Relaxed structures from a DFT study of B2H6 adsorbed on a free sheet of graphene

They can include metastable forms and reference structures, such as a clean host or a free molecule. Learned potentials proposed many of the starting structures, and made any amorphous part.

A slab (B2C50H6), relaxed in r2SCAN+rVV10 with the first atom held:
58
Lattice="12.2736 0 0 -6.1368 10.6293 0 0 0 21" pbc="T T F"
C 0 0 5.001
C 2.454 0 5.023
C 4.909 0 5.033
C 7.363 0 5.026
C 9.818 0 5.004
C 0 1.417 5
C 2.454 1.417 5.023
C 4.909 1.417 5.033
C 7.364 1.417 5.025
C 9.818 1.417 5.002
C -1.228 2.126 5.003
C 1.227 2.126 5.016
C 3.682 2.126 5.031
C 6.136 2.126 5.032
C 8.59 2.126 5.018
C -1.228 3.543 5.02
C 1.227 3.543 5.026
C 3.681 3.543 5.035
C 6.136 3.543 5.035
C 8.591 3.543 5.027
C -2.455 4.252 5.028
C -0.001 4.252 5.028
C 2.454 4.252 5.034
C 4.909 4.252 5.037
C 7.363 4.252 5.034
C -2.455 5.669 5.035
C 0 5.669 5.035
C 2.454 5.669 5.037
C 4.909 5.669 5.038
C 7.364 5.669 5.037
C -3.683 6.378 5.036
C -1.228 6.378 5.037
C 1.227 6.378 5.037
C 3.681 6.378 5.037
C 6.136 6.378 5.036
C -3.683 7.795 5.034
C -1.228 7.795 5.037
C 1.227 7.795 5.036
C 3.682 7.795 5.031
C 6.136 7.795 5.029
C -4.91 8.504 5.027
C -2.455 8.503 5.034
C -0.001 8.503 5.036
C 2.454 8.504 5.029
C 4.909 8.503 5.023
C -4.91 9.92 5.016
C -2.455 9.921 5.031
C -0.001 9.921 5.033
C 2.454 9.92 5.02
C 4.909 9.92 5.005
H 11.042 0.72 7.392
B 11.031 1.602 8.36
H -0.21 2.194 8.351
H 9.984 2.167 8.353
H 3.884 9.888 8.37
H 5.963 9.913 8.369
B 4.916 10.479 8.371
H 11.043 0.732 9.348

A slab (B2C50H6), relaxed in r2SCAN+rVV10 with the first atom held:
58
Lattice="12.2736 0 0 -6.1368 10.6293 0 0 0 21" pbc="T T F"
C 0 0 5.001
C 2.455 0 5.005
C 4.91 0 5.001
C 7.364 0 4.993
C 9.819 -0.001 4.985
C 0 1.417 4.987
C 2.455 1.417 5.002
C 4.91 1.417 5.001
C 7.364 1.417 4.991
C 9.82 1.417 4.971
C -1.227 2.125 4.966
C 1.227 2.126 4.993
C 3.682 2.126 5.002
C 6.137 2.126 4.997
C 8.592 2.125 4.98
C -1.226 3.543 4.969
C 1.228 3.543 4.989
C 3.682 3.543 5
C 6.137 3.543 4.998
C 8.592 3.543 4.983
C -2.454 4.252 4.978
C 0.001 4.252 4.98
C 2.455 4.252 4.996
C 4.91 4.252 5
C 7.364 4.252 4.994
C -2.454 5.669 4.989
C 0 5.669 4.988
C 2.455 5.669 4.996
C 4.91 5.669 5.001
C 7.364 5.669 4.999
C -3.682 6.378 4.997
C -1.227 6.377 4.991
C 1.228 6.377 4.995
C 3.682 6.377 5
C 6.137 6.378 5.003
C -3.682 7.795 5.003
C -1.227 7.795 4.997
C 1.228 7.795 4.997
C 3.682 7.795 5
C 6.137 7.795 5.005
C -4.909 8.503 5.006
C -2.454 8.503 5.002
C 0 8.503 4.997
C 2.455 8.503 4.997
C 4.91 8.503 5.002
C -4.909 9.921 5.007
C -2.454 9.921 5.004
C 0 9.92 4.998
C 2.455 9.92 4.992
C 4.91 9.92 4.996
H 10.086 2.694 7.466
H -0.248 3.037 8.014
H 10.276 0.773 8.134
B -1.375 3.222 8.348
B 9.829 1.837 8.423
H -1.778 4.306 8.625
H 8.694 1.974 8.75
H 10.598 2.399 9.33

A slab (B2C50H6), relaxed in r2SCAN+rVV10 with the first atom held:
58
Lattice="12.2736 0 0 -6.1368 10.6293 0 0 0 21" pbc="T T F"
C 0 0 5.001
C 2.454 0 5.039
C 9.818 0 5.017
C 0 1.418 5.004
C 2.454 1.417 5.039
C 9.818 1.417 5.019
C -1.227 2.127 5.012
C 1.227 2.126 5.026
C 8.591 2.126 5.044
C -1.228 3.543 5.035
C 1.227 3.543 5.041
C 0 4.252 5.044
C 3.682 7.795 5.048
C 6.137 7.795 5.044
C -4.91 8.504 5.042
C 2.454 8.503 5.05
C 4.909 8.503 5.033
C -4.909 9.92 5.025
C 2.454 9.92 5.041
C 4.909 9.92 5.01
C 4.909 0 5.061
C 7.364 0 5.054
C 4.909 1.417 5.061
C 7.364 1.417 5.055
C 3.682 2.126 5.055
C 6.136 2.126 5.063
C 3.682 3.543 5.058
C 6.137 3.543 5.064
C 8.591 3.543 5.053
C -2.455 4.252 5.05
C 2.454 4.252 5.054
C 4.909 4.252 5.064
C 7.364 4.252 5.063
C -2.455 5.669 5.06
C 0 5.669 5.057
C 2.455 5.669 5.059
C 4.909 5.669 5.061
C 7.364 5.669 5.062
C -3.682 6.378 5.061
C -1.228 6.378 5.061
C 1.227 6.378 5.059
C 3.682 6.378 5.058
C 6.136 6.378 5.058
C -3.682 7.795 5.056
C -1.228 7.795 5.063
C 1.227 7.795 5.06
C -2.455 8.504 5.059
C 0 8.504 5.062
C -2.455 9.921 5.055
C 0 9.921 5.062
H 11.033 0.683 7.41
H 0.56 0.956 8.319
H 10.302 2.37 8.287
B 11.825 0.329 8.39
H 9.282 0.565 8.432
B 10.296 1.184 8.37
H 5.691 9.771 8.464
H 11.082 0.816 9.361
